Relaxed point defects in Sc2O3 (Ia-3)

Each is one defect in a periodic cell, named by the atoms that it adds and removes. Nearby atoms may have rearranged, and its site needn't be the most stable one. Unless it was free, the lattice is the bulk crystal's, which may come from another functional.

Fe in place of one Sc atom (FeO48Sc31, charge -3, atomic moments summing to 2.2 μB), loosely relaxed in r2SCAN:
80
Lattice="0 0 -9.8356 0 9.8356 0 9.8356 0 0" pbc="T T T"
Sc 4.891 0.013 -9.793
Sc 4.909 4.945 -9.828
Sc 9.829 4.938 -9.825
Sc 7.385 7.035 -9.814
Sc 2.477 7.781 -9.783
O 3.666 1.431 -9.099
O 6.301 3.638 -8.911
O 1.399 6.216 -8.917
O 8.433 8.556 -8.9
O 8.888 1.412 -8.569
O 0.932 3.534 -8.562
O 4.037 8.414 -8.578
O 3.615 4.023 -8.453
O 5.867 6.313 -8.539
O 1.246 8.966 -8.541
O 6.227 0.948 -8.439
O 8.55 5.85 -8.447
Sc 4.867 2.42 -7.74
Sc 0.107 7.463 -7.672
Sc 7.729 0.003 -7.384
Sc 2.081 4.916 -7.384
Sc 7.025 4.932 -7.378
Sc 0.021 2.431 -7.035
Sc 4.87 7.432 -7.015
Fe 2.394 9.158 -7
O 1.299 0.997 -6.344
O 8.542 3.964 -6.311
O 3.602 5.831 -6.317
O 6.215 8.919 -6.326
O 5.878 3.56 -6.222
O 0.829 6.176 -6.218
O 8.823 8.413 -6.213
O 4.074 1.502 -6.128
O 8.45 1.275 -5.879
O 1.398 3.617 -5.855
O 6.299 6.22 -5.851
O 3.67 8.498 -5.643
Sc 4.939 0.058 -4.952
Sc 2.487 2.083 -4.971
Sc 2.364 7.074 -5.035
Sc 0.136 9.737 -5.038
Sc 7.374 2.8 -4.948
Sc 4.895 4.938 -4.932
Sc 9.826 4.878 -4.906
Sc 7.362 7.733 -4.911
O 6.343 1.31 -3.961
O 3.519 3.642 -3.982
O 8.419 6.187 -3.97
O 1.406 8.522 -3.886
O 0.953 1.375 -3.646
O 8.868 3.498 -3.626
O 3.987 6.312 -3.625
O 5.877 8.463 -3.621
O 3.645 0.956 -3.503
O 6.203 3.989 -3.534
O 1.268 5.852 -3.542
O 8.558 8.875 -3.531
Sc 4.92 2.469 -2.809
Sc 9.831 7.384 -2.804
Sc 2.109 0.009 -2.458
Sc 7.044 -0.001 -2.469
Sc 7.716 4.916 -2.458
Sc 2.81 4.953 -2.486
Sc 0.015 2.449 -2.134
Sc 4.907 7.401 -2.122
O 8.549 0.962 -1.417
O 1.281 3.999 -1.42
O 6.204 5.865 -1.393
O 3.631 8.91 -1.395
O 5.885 1.408 -1.304
O 3.992 3.578 -1.316
O 8.887 6.313 -1.288
O 0.925 8.448 -1.292
O 1.385 1.311 -0.959
O 6.332 8.548 -0.953
O 8.444 3.636 -0.946
O 3.521 6.233 -0.942
Sc 0 0.008 -0.017
Sc 7.368 2.12 -0.009
Sc 2.476 2.825 -0.017

Fe in place of one Sc atom (FeO48Sc31, charge -2, atomic moments summing to 3 μB), loosely relaxed in r2SCAN:
80
Lattice="0 0 -9.8356 0 9.8356 0 9.8356 0 0" pbc="T T T"
Sc 2.431 7.732 -9.822
O 3.528 1.292 -8.898
O 6.302 3.628 -8.904
O 1.392 6.184 -8.903
O 8.388 8.521 -8.85
O 8.814 1.47 -8.519
O 0.934 3.53 -8.543
O 5.859 6.31 -8.549
O 4.014 8.451 -8.543
O 6.195 0.93 -8.448
O 3.635 3.98 -8.438
O 8.54 5.833 -8.448
O 1.341 8.809 -8.359
Sc 4.921 2.453 -7.737
Sc 9.828 7.406 -7.748
Sc 7.76 0.009 -7.405
Sc 2.099 4.912 -7.385
Sc 7.023 4.908 -7.389
Sc 2.793 9.828 -7.397
Sc 9.818 2.444 -7.048
Sc 4.927 7.383 -7.026
O 1.286 0.944 -6.313
O 8.54 3.982 -6.304
O 3.629 5.853 -6.318
O 6.212 8.901 -6.313
O 3.982 1.399 -6.205
O 5.856 3.521 -6.205
O 0.934 6.302 -6.213
O 8.901 8.437 -6.192
O 1.395 3.63 -5.856
O 6.315 6.205 -5.856
O 3.532 8.545 -5.858
O 8.446 1.292 -5.826
Sc -0.001 -0.001 -4.919
Sc 4.917 0.001 -4.921
Sc 2.451 2.1 -4.92
Sc 7.384 2.809 -4.908
Sc 4.917 4.918 -4.921
Sc 9.835 4.917 -4.92
Sc 2.449 7.025 -4.934
Sc 7.382 7.736 -4.919
O 6.302 1.29 -3.982
O 3.519 3.63 -3.984
O 8.438 6.205 -3.986
O 1.389 8.542 -4.014
O 0.931 1.399 -3.648
O 8.899 3.533 -3.628
O 3.978 6.313 -3.635
O 5.85 8.437 -3.636
O 3.622 0.934 -3.528
O 6.204 3.981 -3.523
O 1.293 5.854 -3.536
O 8.546 8.891 -3.526
Sc 4.907 2.451 -2.814
Sc 0.014 7.392 -2.794
Sc 2.809 4.925 -2.452
Sc 7.734 4.923 -2.456
Sc 7.04 0.007 -2.444
Sc 2.072 9.827 -2.436
Sc 0.004 2.429 -2.093
Sc 4.913 7.382 -2.102
O 8.492 1.025 -1.48
O 1.292 4.002 -1.391
O 6.198 5.854 -1.403
O 3.636 8.905 -1.394
O 5.819 1.384 -1.296
O 3.975 3.525 -1.291
O 8.9 6.305 -1.297
O 1.02 8.365 -1.322
O 1.444 1.314 -0.991
O 8.441 3.651 -0.938
O 3.53 6.206 -0.937
O 6.306 8.543 -0.942
Fe -0.001 -0.001 -0.002
Sc 7.403 2.103 -0.018
Sc 2.43 2.796 -0.002
Sc 4.917 4.918 -0.002
Sc 9.833 4.918 -0.002
Sc 7.403 7.038 -0.004
Sc 4.916 9.835 -0.003

Fe in place of one Sc atom (FeO48Sc31, atomic moments summing to 4.8 μB), relaxed in r2SCAN:
80
Lattice="0 0 -9.8356 0 9.8356 0 9.8356 0 0" pbc="T T T"
Sc 7.397 2.085 -9.826
Sc 2.448 2.799 -9.828
O 8.479 8.57 -8.951
O 3.535 1.292 -8.899
O 6.318 3.624 -8.9
O 1.391 6.222 -8.904
O 8.948 1.354 -8.572
O 5.859 6.318 -8.554
O 3.96 8.445 -8.551
O 0.937 3.536 -8.547
O 1.265 8.947 -8.483
O 6.219 0.933 -8.447
O 3.627 3.977 -8.444
O 8.548 5.875 -8.447
Sc 0.009 7.396 -7.753
Sc 4.926 2.459 -7.729
Sc 2.798 0.011 -7.387
Sc 2.105 4.926 -7.378
Sc 7.03 4.922 -7.384
Sc 7.749 9.825 -7.4
Sc 0.007 2.453 -7.038
Sc 4.911 7.38 -7.032
O 1.29 0.94 -6.302
O 8.55 3.976 -6.319
O 3.625 5.86 -6.311
O 6.209 8.897 -6.323
O 3.976 1.395 -6.208
O 5.86 3.528 -6.211
O 0.936 6.32 -6.213
O 8.9 8.444 -6.224
O 8.445 1.285 -5.877
O 1.394 3.628 -5.86
O 6.307 6.208 -5.864
O 3.517 8.552 -5.863
Sc -0.001 -0.001 -4.919
Sc 4.917 0 -4.92
Sc 2.458 2.108 -4.91
Sc 7.38 2.804 -4.925
Sc 4.917 4.918 -4.921
Sc 9.834 4.918 -4.92
Sc 2.454 7.03 -4.916
Sc 7.375 7.728 -4.93
O 6.317 1.283 -3.977
O 3.527 3.627 -3.977
O 8.439 6.207 -3.981
O 1.39 8.548 -3.963
O 0.933 1.392 -3.616
O 8.897 3.515 -3.628
O 3.973 6.307 -3.629
O 5.856 8.441 -3.632
O 3.624 0.938 -3.518
O 6.208 3.974 -3.53
O 1.284 5.86 -3.521
O 8.542 8.896 -3.539
Sc 4.923 2.454 -2.807
Sc 9.824 7.383 -2.804
Sc 2.802 4.911 -2.458
Sc 7.729 4.909 -2.463
Sc 7.035 9.824 -2.453
Sc 2.083 0.011 -2.442
Sc 9.823 2.439 -2.088
Sc 4.909 7.376 -2.11
O 8.568 0.887 -1.357
O 1.285 3.96 -1.391
O 6.206 5.857 -1.398
O 3.612 8.901 -1.395
O 5.873 1.389 -1.288
O 3.974 3.518 -1.286
O 8.896 6.3 -1.295
O 0.886 8.48 -1.269
O 1.353 1.265 -0.889
O 8.442 3.613 -0.937
O 3.515 6.21 -0.941
O 6.299 8.543 -0.941
Fe 9.834 -0.001 -0.002
Sc 4.917 4.918 -0.002
Sc 9.833 4.918 -0.002
Sc 7.384 7.034 -0.013
Sc 2.438 7.75 -0.014
Sc 4.916 9.835 -0.003

Fe in place of one Sc atom (FeO48Sc31, charge -1, atomic moments summing to 3.9 μB), loosely relaxed in r2SCAN:
80
Lattice="0 0 -9.8356 0 9.8356 0 9.8356 0 0" pbc="T T T"
Sc 0.013 0.002 -9.824
Sc 2.471 2.795 -9.829
Sc 4.915 4.923 -9.833
Sc 7.373 7.025 -9.834
Sc 2.47 7.75 -9.808
Sc 4.891 9.833 -9.814
O 3.559 1.313 -8.945
O 6.307 3.627 -8.902
O 1.395 6.208 -8.9
O 8.436 8.548 -8.899
O 8.892 1.394 -8.55
O 0.938 3.526 -8.552
O 4.01 8.41 -8.569
O 5.864 6.304 -8.544
O 1.268 8.893 -8.45
O 6.21 0.935 -8.443
O 3.623 3.992 -8.446
O 8.55 5.857 -8.446
Sc 4.891 2.439 -7.732
Sc 0.013 7.391 -7.727
Fe 2.756 0.001 -7.382
Sc 7.727 0 -7.379
Sc 2.103 4.918 -7.379
Sc 7.023 4.918 -7.379
Sc 0.012 2.445 -7.032
Sc 4.889 7.397 -7.023
O 1.264 0.944 -6.305
O 8.55 3.98 -6.31
O 3.622 5.842 -6.312
O 6.21 8.899 -6.316
O 4.008 1.422 -6.191
O 5.863 3.532 -6.213
O 0.938 6.312 -6.206
O 8.892 8.441 -6.208
O 8.435 1.288 -5.86
O 1.395 3.629 -5.858
O 6.307 6.208 -5.855
O 3.558 8.525 -5.812
Sc 4.893 0.002 -4.944
Sc 2.468 2.086 -4.949
Sc 7.372 2.809 -4.925
Sc 0.004 4.918 -4.922
Sc 4.914 4.914 -4.926
Sc 2.473 7.04 -4.929
Sc 7.368 7.731 -4.918
Sc 0.013 9.834 -4.932
O 6.312 1.294 -3.977
O 3.521 3.625 -3.983
O 8.44 6.206 -3.982
O 1.388 8.544 -3.974
O 0.934 1.391 -3.631
O 8.895 3.525 -3.632
O 3.982 6.304 -3.628
O 5.858 8.443 -3.629
O 3.623 0.939 -3.522
O 6.207 3.98 -3.527
O 1.289 5.858 -3.526
O 8.542 8.894 -3.525
Sc 4.915 2.452 -2.814
Sc -0.001 7.381 -2.812
Sc 2.104 0.002 -2.462
Sc 7.019 0.001 -2.46
Sc 2.81 4.916 -2.462
Sc 7.727 4.918 -2.461
Sc 0 2.456 -2.11
Sc 4.915 7.384 -2.109
O 8.543 0.943 -1.397
O 1.288 3.979 -1.397
O 6.206 5.855 -1.396
O 3.622 8.897 -1.402
O 5.857 1.394 -1.293
O 3.982 3.531 -1.294
O 8.895 6.31 -1.291
O 0.935 8.446 -1.291
O 1.387 1.291 -0.946
O 8.44 3.63 -0.942
O 3.52 6.211 -0.942
O 6.312 8.541 -0.944
Sc 7.368 2.105 -0.004
Sc 0.002 4.918 0

Fe in place of one Sc atom (FeO48Sc31, charge +3), loosely relaxed in r2SCAN:
80
Lattice="0 0 -9.8356 0 9.8356 0 9.8356 0 0" pbc="T T T"
Sc 2.491 7.736 -9.834
O 6.307 3.638 -8.883
O 1.388 6.262 -8.873
O 8.515 8.558 -8.891
O 3.279 1.119 -8.642
O 8.884 1.399 -8.557
O 0.918 3.565 -8.564
O 5.829 6.344 -8.56
O 3.944 8.559 -8.482
O 6.175 0.953 -8.445
O 3.621 3.899 -8.432
O 8.538 5.877 -8.428
O 1.44 8.996 -8.328
Sc 4.943 2.467 -7.68
Sc 9.819 7.352 -7.696
Fe 2.744 0.007 -7.372
Sc 7.73 0 -7.379
Sc 2.109 4.916 -7.381
Sc 7.028 4.918 -7.378
Sc 9.814 2.488 -7.064
Sc 4.938 7.37 -7.071
O 1.438 0.847 -6.431
O 3.94 1.282 -6.272
O 8.537 3.961 -6.327
O 3.619 5.928 -6.327
O 6.175 8.883 -6.314
O 5.832 3.494 -6.195
O 0.917 6.267 -6.196
O 8.885 8.436 -6.202
O 3.273 8.709 -6.116
O 8.516 1.278 -5.869
O 1.387 3.573 -5.889
O 6.307 6.198 -5.874
Sc 4.97 0.03 -4.912
Sc 2.489 2.104 -4.918
Sc 7.39 2.792 -4.922
Sc 4.919 4.931 -4.915
Sc 9.82 4.888 -4.913
Sc 2.396 6.987 -4.908
Sc 7.377 7.701 -4.918
Sc 9.827 9.798 -4.903
O 6.318 1.271 -4.005
O 3.529 3.626 -3.99
O 8.452 6.199 -3.974
O 1.442 8.544 -3.992
O 0.964 1.385 -3.669
O 3.652 0.928 -3.552
O 8.888 3.508 -3.636
O 3.96 6.33 -3.644
O 5.857 8.448 -3.635
O 6.205 3.973 -3.537
O 1.294 5.854 -3.536
O 8.574 8.895 -3.527
Sc 4.922 2.464 -2.809
Sc 9.834 7.366 -2.78
Sc 2.143 0.001 -2.463
Sc 7.044 -0.001 -2.462
Sc 2.818 4.916 -2.461
Sc 7.715 4.919 -2.461
Sc 9.834 2.47 -2.142
Sc 4.92 7.371 -2.116
O 8.575 0.942 -1.396
O 1.293 3.983 -1.387
O 6.202 5.862 -1.384
O 3.651 8.908 -1.372
O 5.857 1.388 -1.287
O 3.962 3.504 -1.278
O 8.89 6.329 -1.286
O 0.966 8.453 -1.254
O 1.442 1.292 -0.933
O 8.451 3.636 -0.949
O 3.527 6.21 -0.932
O 6.319 8.563 -0.919
Sc 9.83 0.037 -0.018
Sc 7.378 2.136 -0.006
Sc 2.394 2.848 -0.019
Sc 4.919 4.905 -0.008
Sc 9.819 4.946 -0.009
Sc 7.391 7.04 -0.001
Sc 4.969 9.806 -0.013

One interstitial Cl atom (ClO48Sc32, charge +3), loosely relaxed in r2SCAN:
81
Lattice="0 0 -9.8356 0 9.8356 0 9.8356 0 0" pbc="T T T"
Sc 4.961 0.022 -9.811
Sc 2.537 2.905 -9.774
Sc 4.917 4.913 -9.82
Sc 0.032 4.958 -9.825
Sc 7.274 6.918 -9.727
Cl 0.679 0.618 -9.24
O 3.569 1.317 -8.892
O 6.319 3.649 -8.888
O 1.387 6.307 -8.859
O 8.418 8.499 -8.836
O 8.847 1.486 -8.493
O 0.945 3.581 -8.534
O 5.808 6.279 -8.493
O 3.965 8.465 -8.535
O 1.302 9.033 -8.48
O 6.244 0.966 -8.441
O 3.645 4.008 -8.418
O 8.546 5.834 -8.408
Sc 4.957 2.488 -7.707
Sc 9.774 7.323 -7.676
Sc 2.123 4.957 -7.354
Sc 7.725 0.008 -7.323
Sc 2.914 0.065 -7.298
Sc 7.023 4.902 -7.327
Sc 0.034 2.514 -6.958
Sc 4.925 7.388 -7
O 1.311 0.93 -6.271
O 8.563 3.987 -6.289
O 3.648 5.873 -6.297
O 6.225 8.908 -6.302
O 3.999 1.426 -6.192
O 5.872 3.546 -6.189
O 0.944 6.323 -6.194
O 8.911 8.46 -6.136
O 8.471 1.301 -5.815
O 1.422 3.639 -5.847
O 6.337 6.231 -5.826
O 3.55 8.568 -5.849
Sc 0.019 0.029 -4.873
Sc 4.924 0.02 -4.931
Sc 2.48 2.132 -4.882
Sc 7.385 2.843 -4.913
Sc 0.024 4.902 -4.932
Sc 4.937 4.935 -4.906
Sc 2.513 7.019 -4.938
Sc 7.381 7.72 -4.889
O 6.274 1.351 -4.033
O 3.549 3.645 -3.967
O 8.485 6.206 -3.981
O 1.432 8.535 -4.009
O 8.908 3.542 -3.614
O 1.352 5.798 -3.566
O 4.016 6.332 -3.611
O 5.873 8.483 -3.636
O 3.652 0.946 -3.521
O 0.984 1.387 -3.546
O 6.23 4.018 -3.502
O 8.601 8.889 -3.281
Sc 0.112 7.263 -2.931
Sc 4.912 2.505 -2.813
Sc 6.913 0.119 -2.569
Sc 2.842 4.913 -2.461
Sc 7.719 4.965 -2.462
Sc 2.18 9.773 -2.527
Sc 9.806 2.527 -2.131
Sc 4.971 7.376 -2.132
O 8.5 1.013 -1.437
O 1.309 3.963 -1.373
O 6.21 5.868 -1.355
O 1.013 8.399 -1.354
O 3.716 8.894 -1.395
O 5.834 1.422 -1.292
O 3.991 3.545 -1.271
O 8.895 6.548 -1.243
O 1.464 1.257 -0.871
O 8.456 3.718 -0.937
O 3.544 6.214 -0.942
O 6.552 8.597 -0.949
Sc 8.962 8.962 -0.89
Sc 7.348 2.166 -0.025
Sc 2.539 7.702 -0.045

One interstitial Cl atom (ClO48Sc32, atomic moments summing to 0.9 μB), loosely relaxed in r2SCAN:
81
Lattice="0 0 -9.8356 0 9.8356 0 9.8356 0 0" pbc="T T T"
Sc 0.058 0.052 -9.785
Sc 7.379 2.112 -9.833
Sc 2.446 7.732 -9.817
O 3.929 1.618 -9.565
O 6.275 3.626 -8.91
O 1.364 6.22 -8.936
O 8.44 8.569 -8.902
O 5.833 6.335 -8.558
O 8.873 1.397 -8.53
O 0.732 3.716 -8.548
O 3.58 4.046 -8.516
O 8.485 5.871 -8.464
O 3.941 8.525 -8.464
O 6.2 0.929 -8.418
O 1.256 8.767 -8.357
Cl 2.082 1.547 -8.271
Sc 4.879 2.45 -7.767
Sc 9.774 7.342 -7.716
Sc 2.047 4.918 -7.425
Sc 7.008 4.894 -7.402
Sc 7.722 9.825 -7.367
Sc 2.695 9.494 -7.056
Sc 9.817 2.46 -7.022
Sc 4.945 7.333 -7.001
O 3.979 1.256 -6.258
O 8.519 3.973 -6.325
O 3.605 5.83 -6.329
O 6.212 8.863 -6.309
O 5.817 3.494 -6.242
O 0.92 6.292 -6.213
O 8.867 8.423 -6.178
O 1.249 0.763 -6.088
O 8.425 1.29 -5.857
O 1.373 3.576 -5.876
O 6.307 6.172 -5.867
O 3.616 8.416 -5.675
Sc 4.887 4.879 -4.957
Sc 2.442 2.06 -4.912
Sc 7.356 2.806 -4.941
Sc 9.816 4.892 -4.926
Sc 2.428 6.953 -4.887
Sc 7.371 7.692 -4.907
Sc 4.973 9.833 -4.902
Sc 9.76 9.821 -4.826
O 6.333 1.283 -3.974
O 3.512 3.607 -4.024
O 8.447 6.187 -3.993
O 1.382 8.519 -3.957
O 8.864 3.515 -3.658
O 0.917 1.397 -3.613
O 6.191 3.976 -3.559
O 3.985 6.284 -3.642
O 5.875 8.435 -3.622
O 3.642 0.937 -3.53
O 1.268 5.843 -3.543
O 8.526 8.844 -3.47
Sc 4.93 2.454 -2.82
Sc 0.001 7.373 -2.789
Sc 2.115 0.011 -2.453
Sc 7.697 4.922 -2.482
Sc 2.82 4.953 -2.52
Sc 7.048 9.832 -2.444
Sc 9.802 2.463 -2.129
Sc 4.908 7.378 -2.133
O 1.239 4.059 -1.484
O 8.566 0.924 -1.361
O 4.017 3.644 -1.399
O 6.193 5.874 -1.412
O 3.641 8.882 -1.377
O 5.904 1.388 -1.308
O 8.845 6.352 -1.315
O 0.949 8.471 -1.257
O 1.389 1.359 -1.043
O 8.395 3.639 -0.975
O 3.505 6.231 -0.952
O 6.331 8.533 -0.969
Sc 2.445 3.022 -0.205
Sc 4.918 4.958 -0.021
Sc 9.779 4.97 -0.035
Sc 7.378 7.045 -0.013
Sc 4.997 9.748 -0.003

One interstitial Cl atom (ClO48Sc32, charge +2, atomic moments summing to 0.9 μB), loosely relaxed in r2SCAN:
81
Lattice="0 0 -9.8356 0 9.8356 0 9.8356 0 0" pbc="T T T"
Sc 4.961 0.036 -9.817
Sc 2.514 2.903 -9.802
Sc 4.912 4.919 -9.82
Sc 0.022 4.957 -9.826
Sc 2.522 7.696 -9.831
Sc 7.278 6.924 -9.744
Cl 1.027 0.395 -9.293
O 3.603 1.346 -8.907
O 6.307 3.655 -8.891
O 1.379 6.252 -8.872
O 8.408 8.486 -8.831
O 8.754 1.536 -8.463
O 0.949 3.569 -8.548
O 5.806 6.289 -8.499
O 3.978 8.48 -8.538
O 6.225 0.958 -8.432
O 3.643 4.012 -8.425
O 8.524 5.813 -8.426
O 1.268 8.819 -8.174
Sc 4.954 2.488 -7.714
Sc 9.755 7.299 -7.639
Sc 2.122 4.942 -7.363
Sc 7.745 0.029 -7.345
Sc 2.898 0.066 -7.307
Sc 7.017 4.9 -7.333
Sc 0.02 2.478 -7.012
Sc 4.932 7.404 -7.002
O 1.314 0.952 -6.27
O 8.559 3.983 -6.296
O 3.647 5.882 -6.302
O 6.223 8.919 -6.298
O 3.993 1.434 -6.194
O 5.866 3.55 -6.186
O 0.943 6.302 -6.187
O 8.888 8.45 -6.123
O 1.419 3.641 -5.86
O 8.47 1.297 -5.8
O 6.332 6.235 -5.83
O 3.554 8.576 -5.849
Sc 0.024 0.029 -4.884
Sc 4.927 0.034 -4.94
Sc 2.465 2.144 -4.893
Sc 7.39 2.842 -4.915
Sc 0.024 4.883 -4.932
Sc 4.932 4.942 -4.908
Sc 2.502 7.028 -4.944
Sc 7.372 7.731 -4.885
O 6.275 1.355 -4.025
O 3.542 3.66 -3.969
O 8.474 6.203 -3.989
O 1.428 8.541 -4.012
O 0.968 1.398 -3.584
O 8.903 3.542 -3.616
O 1.348 5.807 -3.575
O 4.012 6.347 -3.611
O 5.861 8.494 -3.629
O 3.646 0.955 -3.526
O 6.224 4.022 -3.506
O 8.602 8.895 -3.298
Sc 0.094 7.268 -2.935
Sc 4.908 2.509 -2.812
Sc 6.927 0.115 -2.557
Sc 2.839 4.937 -2.46
Sc 7.717 4.965 -2.467
Sc 2.177 9.802 -2.519
Sc 9.822 2.523 -2.116
Sc 4.957 7.395 -2.121
O 8.505 1.014 -1.436
O 1.301 4.018 -1.384
O 6.201 5.875 -1.366
O 1.029 8.349 -1.369
O 3.7 8.904 -1.384
O 5.834 1.425 -1.301
O 3.988 3.565 -1.281
O 8.889 6.536 -1.25
O 1.473 1.364 -0.995
O 8.447 3.716 -0.951
O 3.541 6.234 -0.926
O 6.537 8.606 -0.944
Sc 9.028 9.018 -0.822
Sc 7.368 2.173 -0.007

One interstitial Cl atom (ClO96Sc64, charge -1), relaxed in r2SCAN:
161
Lattice="-9.8356 -9.8356 0 -9.8356 0 -9.8356 0 -9.8356 -9.8356" pbc="T T T"
Sc -19.58 -19.58 -19.577
O -11.197 -11.091 -18.725
O -13.811 -13.341 -18.382
O -16.122 -15.653 -18.347
Cl -18.005 -18.022 -18.014
Sc -12.665 -14.762 -17.219
Sc -11.961 -9.835 -17.201
Sc -14.778 -12.307 -16.859
Sc -10.013 -7.246 -16.837
O -16.075 -13.827 -16.16
O -13.486 -10.789 -16.155
O -15.659 -18.356 -16.121
O -13.83 -16.165 -16.073
O -10.817 -11.242 -16.021
O -8.394 -9.31 -15.771
O -18.348 -16.122 -15.656
O -13.386 -13.481 -15.694
O -11.226 -8.528 -15.667
Sc -12.308 -16.863 -14.776
Sc -14.791 -14.791 -14.788
Sc -17.221 -12.663 -14.757
Sc -12.317 -11.969 -14.755
Sc -7.404 -7.814 -14.756
Sc -9.882 -9.862 -14.666
Sc -9.836 -4.916 -14.709
O -13.341 -18.385 -13.807
O -16.164 -16.075 -13.825
O -11.236 -13.488 -13.836
O -13.359 -8.559 -13.845
O -8.448 -11.183 -13.734
O -10.79 -16.159 -13.485
O -15.696 -13.386 -13.477
O -13.839 -11.236 -13.484
O -13.48 -15.698 -13.384
O -8.559 -13.849 -13.358
O -6.197 -8.918 -13.372
O -8.914 -8.441 -13.398
O -10.783 -6.309 -13.433
O -18.384 -13.812 -13.338
O -11.152 -10.843 -13.314
Sc -14.76 -17.222 -12.66
Sc -9.844 -12.313 -12.632
Sc -16.861 -14.778 -12.303
Sc -11.969 -14.758 -12.314
Sc -12.634 -9.845 -12.309
Sc -7.73 -9.848 -12.282
Sc -2.779 -9.825 -12.27
Sc -11.938 -4.906 -12.27
Sc -9.835 -17.205 -11.959
Sc -14.758 -12.316 -11.965
Sc -4.904 -12.273 -11.937
Sc -9.83 -7.375 -11.917
O -11.09 -18.728 -11.192
O -8.53 -15.666 -11.229
O -13.488 -13.839 -11.233
O -16.025 -10.816 -11.237
O -6.194 -10.756 -11.227
O -11.104 -8.903 -11.231
O -13.732 -8.446 -11.182
O -8.545 -5.855 -11.217
O -10.842 -13.318 -11.149
O -18.727 -11.196 -11.086
O -8.902 -11.235 -11.103
O -3.976 -8.438 -11.132
O -5.855 -6.33 -11.13
O -10.761 -3.512 -11.103
O -11.242 -16.025 -10.814
O -16.158 -13.486 -10.785
O -6.308 -13.434 -10.781
O -13.318 -11.152 -10.838
O -3.511 -11.106 -10.759
O -8.429 -8.55 -10.75
O -11.229 -6.196 -10.755
Sc -7.247 -16.831 -10.016
Sc -9.862 -14.671 -9.876
Sc -14.673 -9.877 -9.859
Sc -4.915 -14.711 -9.835
Sc -12.312 -12.634 -9.841
Sc -17.205 -11.961 -9.83
Sc -7.374 -11.92 -9.828
Sc -9.833 -9.834 -9.831
Sc -4.913 -9.822 -9.827
Sc -12.284 -7.73 -9.844
Sc -2.467 -7.709 -9.848
Sc -7.378 -7.025 -9.829
Sc -9.83 -4.915 -9.819
Sc -4.93 -4.926 -9.841
Sc -12.273 -2.78 -9.822
O -15.766 -8.375 -9.328
O -8.442 -13.402 -8.912
O -11.234 -11.106 -8.899
O -6.317 -8.542 -8.892
O -13.375 -6.198 -8.916
O -3.526 -6.199 -8.894
O -8.437 -3.662 -8.894
O -13.848 -13.36 -8.555
O -15.671 -11.223 -8.523
O -5.854 -11.22 -8.543
O -10.754 -8.432 -8.546
O -1.066 -8.404 -8.518
O -8.896 -6.319 -8.539
O -9.303 -15.781 -8.394
O -11.182 -13.738 -8.445
O -8.549 -10.755 -8.428
O -13.403 -8.916 -8.437
O -3.66 -8.898 -8.433
O -6.209 -5.859 -8.439
O -11.136 -3.977 -8.436
O -8.524 -1.073 -8.397
Sc -14.763 -7.406 -7.814
Sc -9.847 -12.285 -7.727
Sc -4.92 -7.376 -7.723
Sc -9.854 -2.471 -7.705
Sc -7.813 -14.758 -7.402
Sc -11.92 -9.831 -7.372
Sc -7.024 -9.832 -7.375
Sc -7.725 -4.921 -7.372
Sc -2.831 -4.891 -7.388
Sc -16.846 -10.03 -7.228
Sc -9.832 -7.379 -7.022
Sc -4.888 -2.484 -7.004
O -13.435 -10.785 -6.305
O -8.542 -8.897 -6.315
O -11.134 -5.856 -6.328
O -6.204 -3.998 -6.304
O -8.918 -13.375 -6.194
O -10.756 -11.229 -6.192
O -5.859 -8.443 -6.206
O -3.996 -6.308 -6.202
O -1.372 -5.767 -6.227
O -8.897 -3.527 -6.196
O -6.33 -11.134 -5.853
O -11.22 -8.546 -5.851
O -8.443 -6.21 -5.856
O -3.518 -3.624 -5.845
O -6.225 -1.38 -5.756
Sc -12.272 -11.94 -4.902
Sc -14.71 -9.837 -4.912
Sc -9.821 -9.831 -4.911
Sc -4.926 -9.844 -4.927
Sc -7.375 -7.726 -4.917
Sc -2.482 -7.008 -4.887
Sc -9.845 -4.932 -4.924
Sc -4.919 -4.921 -4.917
Sc -7.392 -2.835 -4.885
O -8.437 -11.135 -3.972
O -6.307 -6.205 -3.996
O -1.388 -3.616 -3.944
O -8.898 -8.436 -3.658
O -5.846 -3.521 -3.62
O -3.945 -1.39 -3.612
O -11.105 -10.762 -3.509
O -6.199 -8.896 -3.522
O -3.622 -5.849 -3.517
Sc -9.823 -12.274 -2.776
Sc -4.889 -7.391 -2.828
Sc -7.708 -9.85 -2.464
Sc -7.006 -4.889 -2.482
O -5.766 -6.223 -1.376
O -3.615 -3.947 -1.387
O -8.405 -8.519 -1.066
